Relaxed structures: InAs/In0.5Al0.5As0.875Sb0.125 on InAs0.5P0.5(001)

Each layer is strained to the substrate's lattice, and an alloy is one quasirandom cell.

Bulk In0.5Al0.5As0.875Sb0.125, strained in its (001) plane (8 Al, 14 As, 8 In and 2 Sb atoms), relaxed in r2SCAN+rVV10:
32
Lattice="8.4655 0 0 0 8.4655 0 0 0 11.7218" pbc="T T T"
Al 4.105 4.27 0.603
Al 0.143 4.381 0.673
Al 4.191 8.424 0.693
In 0.021 8.341 0.758
Sb 6.342 4.245 2.001
As 2.144 4.37 2.117
As 6.216 8.445 2.114
As 2.238 8.351 2.217
In 2.149 2.151 3.613
Al 2.161 6.334 3.635
In 6.312 2.067 3.697
In 6.297 6.389 3.724
As 0.124 6.363 5.043
As 0.019 2.098 5.158
As 4.095 6.242 5.154
As 4.211 2.21 5.267
In 0.039 4.266 6.646
Al 4.2 4.276 6.631
In 4.191 8.413 6.637
In 0.057 8.427 6.671
As 6.232 4.361 8.035
As 2.247 4.248 8.149
As 6.338 8.344 8.145
As 2.144 8.444 8.256
Al 2.247 2.124 9.474
In 6.219 2.149 9.501
Al 2.158 6.333 9.548
Al 6.309 6.318 9.554
As 0.015 6.267 10.836
Sb 0.107 2.197 10.962
As 4.217 6.364 10.96
As 4.1 2.096 11.078

A superlattice of the two layers (12 Al, 45 As, 36 In and 3 Sb atoms), relaxed in r2SCAN:
96
Lattice="8.4655 0 0 0 8.4655 0 0 0 36.1859" pbc="T T T"
In 0.017 4.257 0.728
In 4.209 4.243 0.798
In 0.044 8.446 0.771
In 4.184 8.464 0.8
As 2.094 4.232 2.34
As 6.365 4.251 2.292
As 6.355 8.452 2.285
As 2.105 0.002 2.38
In 6.354 2.115 3.834
In 2.104 2.128 3.901
In 2.109 6.339 3.899
In 6.352 6.354 3.866
As 4.247 2.12 5.413
As 8.444 2.119 5.429
As 4.239 6.346 5.426
As 8.455 6.348 5.435
In 4.235 0.004 6.971
In 8.46 0.002 6.978
In 4.237 4.23 6.977
In 8.459 4.232 6.983
As 2.115 0 8.524
As 6.348 -0.001 8.528
As 2.116 4.232 8.529
As 6.347 4.233 8.532
In 2.113 2.113 10.081
In 6.353 2.116 10.075
In 6.351 6.349 10.078
In 2.114 6.352 10.084
As 4.238 2.111 11.619
As 8.461 2.119 11.635
As 8.459 6.346 11.64
As 4.239 6.354 11.628
In 4.256 0.004 13.181
In 8.445 0.003 13.187
In 4.238 4.228 13.161
In 8.461 4.23 13.198
As 2.121 0.003 14.694
As 2.137 4.228 14.717
As 6.33 4.219 14.742
As 6.348 0.014 14.776
In 2.143 6.364 16.239
In 2.139 2.099 16.251
In 6.327 2.134 16.344
In 6.326 6.333 16.294
As 0.046 2.186 17.821
As 0.028 6.28 17.782
As 4.186 2.092 17.909
As 4.207 6.374 17.873
Al 0.139 4.247 19.152
Al 4.115 4.247 19.165
In 0.022 8.45 19.295
Al 4.207 8.45 19.267
Sb 6.364 4.222 20.536
As 2.123 4.323 20.633
As 6.231 0.003 20.674
As 2.234 8.378 20.755
Al 2.144 6.321 22.133
In 2.155 2.15 22.181
In 6.325 6.381 22.241
In 6.31 2.076 22.266
As 4.098 6.236 23.649
As 0.135 6.36 23.581
As 0.022 2.099 23.716
As 4.211 2.209 23.828
In 0.043 4.27 25.191
Al 4.2 4.288 25.16
In 0.06 8.421 25.216
In 4.192 8.394 25.166
As 6.228 4.365 26.567
As 2.254 4.253 26.684
As 6.336 8.34 26.684
As 2.151 8.441 26.797
Al 2.252 2.129 28.008
In 6.216 2.153 28.037
Al 2.16 6.329 28.086
Al 6.305 6.314 28.088
As 0.014 6.254 29.36
Sb 0.11 2.212 29.494
As 4.216 6.36 29.498
As 4.098 2.101 29.62
Al 4.102 4.275 30.872
Al 0.143 4.391 30.944
Al 4.186 8.42 30.946
In 0.019 8.338 30.979
Sb 6.338 4.256 32.276
As 6.226 8.437 32.339
As 2.144 4.384 32.395
As 2.219 8.338 32.451
In 2.127 2.133 33.842
In 6.331 2.045 33.93
Al 2.153 6.355 33.918
In 6.297 6.412 33.988
As 0.111 6.372 35.334
As 0.02 2.099 35.413
As 4.102 6.355 35.426
As 4.205 2.119 35.45
